Relaxed structures from a DFT study of the aqueous cleavage of the Ge-O bond of Ge(OH)3-OGeH3 (a cluster model of GeO2) by F⁻; 3 further explicit waters

They can include metastable forms and fragments. Learned potentials proposed many of the starting structures.

The reactants' complex (1 F, 2 Ge, 12 H and 7 O atoms, charge -1, singlet), relaxed in B3LYP-D4 in a continuum of water:
22
pbc="F F F"
O 1.649 2.001 0.443
Ge 0.366 1.598 -0.709
O -0.054 3.056 -1.639
O 0.853 0.449 -1.955
O -1.029 1.022 0.231
Ge -2.625 0.374 -0.396
F 1.955 -1.599 -0.919
O 2.45 -0.41 1.376
O -0.137 -2.748 0.104
O -0.219 -0.878 2.166
H 2.021 1.163 0.841
H -0.484 3.734 -1.093
H 1.295 -0.373 -1.563
H -3.282 1.497 -1.212
H -2.319 -0.864 -1.253
H -3.394 0.034 0.886
H 1.597 -0.598 1.829
H 2.351 -0.889 0.509
H -0.885 -2.495 -0.459
H 0.662 -2.336 -0.333
H -0.519 -0.117 1.625
H -0.251 -1.623 1.52

The products' complex (1 F, 2 Ge, 12 H and 7 O atoms, charge -1, singlet), relaxed in B3LYP-D4 in a continuum of water:
22
pbc="F F F"
O -0.415 -1.669 -0.47
Ge 0.388 -1.397 1.115
O -0.053 0.409 1.337
O 2.144 -0.903 1.129
O -1.37 0.561 -1.811
Ge -2.983 1.127 -1.18
F 0.992 -3.198 1.041
O 0.65 2.038 -0.702
O -0.513 -1.839 2.628
O 3.004 0.559 -1.039
H -0.769 -0.84 -0.875
H -1.012 0.518 1.423
H 2.686 -1.708 1.119
H -2.963 1.04 0.358
H -3.985 0.145 -1.798
H -3.208 2.573 -1.656
H -0.64 1.169 -1.529
H 0.41 1.513 0.107
H 3.813 1.02 -0.771
H 1.515 1.648 -0.957
H -0.429 -2.794 2.776
H 2.738 0.029 -0.247

An intermediate (1 F, 2 Ge, 12 H and 7 O atoms, charge -1, singlet), relaxed in B3LYP-D4 in a continuum of water:
22
pbc="F F F"
O -1.017 -1.395 -1.014
Ge -0.212 0.204 -1.328
O -0.654 1.638 -0.295
O 0.862 0.439 -2.765
O 1.222 -0.231 -0.233
Ge 2.866 0.517 -0.291
F -1.7 0.614 -2.418
O -3.128 -0.978 0.818
O -1.383 0.747 2.249
O 0.62 -1.201 2.194
H -0.417 -1.944 -0.484
H -1.427 2.078 -0.682
H 0.33 0.719 -3.526
H 3.464 0.263 1.104
H 2.726 2.022 -0.58
H 3.69 -0.187 -1.385
H -2.635 -0.365 1.407
H -2.467 -1.182 0.122
H -1.125 1.158 1.392
H -0.701 0.048 2.371
H 0.23 -2.078 2.066
H 0.857 -0.887 1.277

An intermediate (1 F, 2 Ge, 12 H and 7 O atoms, charge -1, singlet), relaxed in B3LYP-D4 in a continuum of water:
22
pbc="F F F"
O -0.684 0.295 -1.63
Ge -1.17 1.165 -0.221
O -0.182 2.531 0.439
O -2.484 0.546 0.857
O 0.132 -0.002 1.024
Ge 0.989 0.547 2.558
F -2.379 2.343 -0.996
O 1.881 0.005 -2.028
O -1.083 -2.289 -1.596
O 1.331 -2.036 -0.252
H -1.846 -2.476 -1.03
H 0.499 -2.338 -0.688
H -2.106 -0.111 1.461
H 2.18 1.422 2.148
H 1.429 -0.753 3.247
H -0.084 1.307 3.34
H 1.995 -0.215 -2.965
H 0.583 -0.775 0.573
H -1.001 -1.277 -1.603
H -0.604 3.37 0.193
H 0.887 0.168 -1.908
H 1.719 -1.427 -0.924
